Relaxed surfaces of Pd3P4As2 (Pbca)

Miller indices refer to the conventional cell with roughly a = 17.6 Å, b = 6.0 Å, c = 6.0 Å. A slab's termination, or an adsorbate's site, needn't be the most stable one. Unless it was free, the lattice is the bulk crystal's, which may come from another functional.

A (100) slab (8 As, 16 P and 12 Pd atoms), relaxed in RPBE:
36
Lattice="6.0351 0 0 0 6.0315 0 0 0 30.3511" pbc="T T F"
As 2.036 3.831 7.471
As 5.054 5.216 7.471
Pd 1.235 0.066 7.797
Pd 4.253 2.949 7.797
P 3.435 0.768 8.109
P 0.417 2.248 8.109
P 3.697 0.777 10.312
P 0.679 2.239 10.312
Pd 2.919 3.022 10.682
Pd 5.936 6.025 10.682
P 5.192 3.763 10.997
P 2.174 5.285 10.997
P 5.661 3.777 13.161
P 2.643 5.27 13.161
Pd 1.844 3.097 13.716
Pd 4.861 5.95 13.716
As 1.138 0.724 14.189
As 4.155 2.291 14.189
As 1.138 3.74 16.162
As 4.155 5.307 16.162
Pd 1.844 0.082 16.635
Pd 4.861 2.934 16.635
P 5.661 0.762 17.191
P 2.643 2.254 17.191
P 5.192 0.747 19.354
P 2.174 2.269 19.354
Pd 2.919 0.007 19.669
Pd 5.936 3.009 19.669
P 3.697 3.792 20.039
P 0.679 5.255 20.039
P 3.435 3.783 22.242
P 0.417 5.264 22.242
Pd 1.235 3.082 22.554
Pd 4.253 5.965 22.554
As 2.036 0.816 22.88
As 5.054 2.2 22.88

A (100) slab with H added as an adsorbate (8 As, 1 H, 16 P and 12 Pd atoms), relaxed in RPBE with the first 28 atoms held:
37
Lattice="0 6.0315 0 -6.0351 0 0 0 0 30.3511" pbc="T T F"
As -3.999 3.831 6.221
As -0.981 5.216 6.221
Pd -4.8 0.066 6.547
Pd -1.783 2.949 6.547
P -2.6 0.768 6.859
P -5.618 2.248 6.859
P -2.338 0.777 9.062
P -5.356 2.239 9.062
Pd -3.117 3.022 9.432
Pd -0.099 6.025 9.432
P -0.843 3.763 9.747
P -3.861 5.285 9.747
P -0.374 3.777 11.911
P -3.392 5.27 11.911
Pd -4.191 3.097 12.466
Pd -1.174 5.95 12.466
As -4.898 0.724 12.939
As -1.88 2.291 12.939
As -4.898 3.74 14.912
As -1.88 5.307 14.912
Pd -4.191 0.082 15.385
Pd -1.174 2.934 15.385
P -0.374 0.762 15.94
P -3.392 2.254 15.94
P -0.843 0.747 18.104
P -3.861 2.269 18.104
Pd -3.117 0.007 18.419
Pd -0.099 3.009 18.419
P -2.338 3.784 18.807
P -5.368 5.26 18.831
P -2.709 3.811 20.995
P -5.692 5.295 21.036
Pd -1.899 5.987 21.345
Pd -4.891 3.083 21.358
As -1.123 2.255 21.801
As -4.128 0.798 21.885
H -1.399 2.535 23.288

A (100) slab (8 As, 16 P and 12 Pd atoms), relaxed in RPBE with the first 28 atoms held:
36
Lattice="0 6.0315 0 -6.0351 0 0 0 0 30.3511" pbc="T T F"
As -3.999 3.831 6.221
As -0.981 5.216 6.221
Pd -4.8 0.066 6.547
Pd -1.783 2.949 6.547
P -2.6 0.768 6.859
P -5.618 2.248 6.859
P -2.338 0.777 9.062
P -5.356 2.239 9.062
Pd -3.117 3.022 9.432
Pd -0.099 6.025 9.432
P -0.843 3.763 9.747
P -3.861 5.285 9.747
P -0.374 3.777 11.911
P -3.392 5.27 11.911
Pd -4.191 3.097 12.466
Pd -1.174 5.95 12.466
As -4.898 0.724 12.939
As -1.88 2.291 12.939
As -4.898 3.74 14.912
As -1.88 5.307 14.912
Pd -4.191 0.082 15.385
Pd -1.174 2.934 15.385
P -0.374 0.762 15.94
P -3.392 2.254 15.94
P -0.843 0.747 18.104
P -3.861 2.269 18.104
Pd -3.117 0.007 18.419
Pd -0.099 3.009 18.419
P -2.35 3.815 18.771
P -5.338 5.277 18.834
P -2.534 3.843 20.992
P -5.506 5.332 21.048
As -0.837 2.226 21.089
Pd -1.722 6.019 21.24
Pd -4.679 3.114 21.353
As -3.933 0.845 21.894
